Relaxed surfaces of AlInO3 (C2/m)

Miller indices refer to the conventional cell with roughly a = 12.8 Å, b = 3.2 Å, c = 5.8 Å, beta = 101.3°. A slab's termination, or an adsorbate's site, needn't be the most stable one. Unless it was free, the lattice is the bulk crystal's, which may come from another functional.

A (100) slab with H added as an adsorbate (Al8HIn8O24, net moment 0.6 μB), relaxed in r2SCAN with the first 26 atoms held:
41
Lattice="-6.3234 0 0 -3.1617 -5.9179 0 0 0 24.9118" pbc="T T F"
O -6.323 -5.354 5.986
O -3.162 -5.354 5.986
O -6.323 -2.556 6.019
O -3.162 -2.556 6.019
In -7.904 -3.96 6.253
In -4.743 -3.96 6.253
Al -6.323 -0.988 6.851
Al -3.162 -0.988 6.851
O -4.743 -0.967 7.736
O -1.581 -0.967 7.736
O -7.904 -3.991 8.398
O -4.743 -3.991 8.398
Al -6.323 -3.926 9.25
Al -3.162 -3.926 9.25
In -4.743 -1.004 9.93
In -1.581 -1.004 9.93
O -6.323 -2.372 10.038
O -3.162 -2.372 10.038
O -6.323 -5.429 10.205
O -3.162 -5.429 10.205
O -4.743 -0.831 12.207
O -1.581 -0.831 12.207
O -7.904 -3.888 12.374
O -4.743 -3.888 12.374
In -6.323 -5.256 12.482
In -3.162 -5.256 12.482
Al -4.743 -2.328 13.169
Al -1.581 -2.335 13.169
O -3.159 -2.266 14.049
O -6.326 -2.266 14.05
O -6.312 -5.312 14.676
O -3.174 -5.313 14.676
Al -4.743 -5.167 15.5
Al -7.905 -5.279 15.559
In -6.3 -2.329 16.223
In -3.185 -2.329 16.22
O -7.905 -3.707 16.383
O -4.742 -3.728 16.465
O -4.742 -0.887 16.452
O -1.583 -0.67 16.659
H -1.583 -0.407 17.594
